Relaxed crystal structures

Cs2SnSe3 (C2/m), relaxed in r2SCAN+rVV10:
{"group": "C2/m", "cell": {"a": 14.515, "b": 7.469, "c": 10.479, "beta": 123.91}, "sites": [["Cs", "4i", 0.0863, 0, 0.3662], ["Cs", "4i", 0.3054, 0, 0.1792], ["Sn", "4i", 0.3794, 0, 0.8106], ["Se", "4g", 0, 0.2424, 0], ["Se", "4i", 0.1948, 0, 0.7707], ["Se", "4i", 0.3901, 0, 0.5834]]}

K2SnSe3 (P-1), relaxed in r2SCAN+rVV10:
{"group": "P-1", "cell": {"a": 6.83, "b": 7.545, "c": 8.573, "alpha": 75.65, "beta": 75.42, "gamma": 67.86}, "sites": [["K", "2i", 0.1094, 0.2087, 0.1071], ["K", "2i", 0.3673, 0.5247, 0.3121], ["Sn", "2i", 0.3464, 0.065, 0.6908], ["Se", "2i", 0.1438, 0.4097, 0.7123], ["Se", "2i", 0.2698, 0.9448, 0.4578], ["Se", "2i", 0.3616, 0.8067, 0.9356]]}

Li2CdSnSe4 (Pmn21), relaxed in r2SCAN+rVV10:
{"group": "Pmn2_1", "cell": {"a": 8.327, "b": 7.257, "c": 6.835}, "sites": [["Li", "4b", 0.2476, 0.1705, 0], ["Cd", "2a", 0, 0.3443, 0.5027], ["Sn", "2a", 0, 0.6688, 1], ["Se", "2a", 0, 0.3375, 0.1138], ["Se", "2a", 0, 0.6874, 0.6294], ["Se", "4b", 0.2434, 0.8406, 0.129]]}

Li2SnS3 (Cc), relaxed in r2SCAN+rVV10:
{"group": "Cc", "cell": {"a": 11.936, "b": 6.902, "c": 7.425, "beta": 121.06}, "sites": [["Li", "4a", 0, 0.0703, 0], ["Li", "4a", 0.1739, 0.413, 0.5164], ["Sn", "4a", 0.3176, 0.0878, -0.0132], ["S", "4a", 0.1262, 0.0922, 0.378], ["S", "4a", 0.2934, 0.4156, 0.8902], ["S", "4a", 0.4565, 0.0783, 0.3768]]}
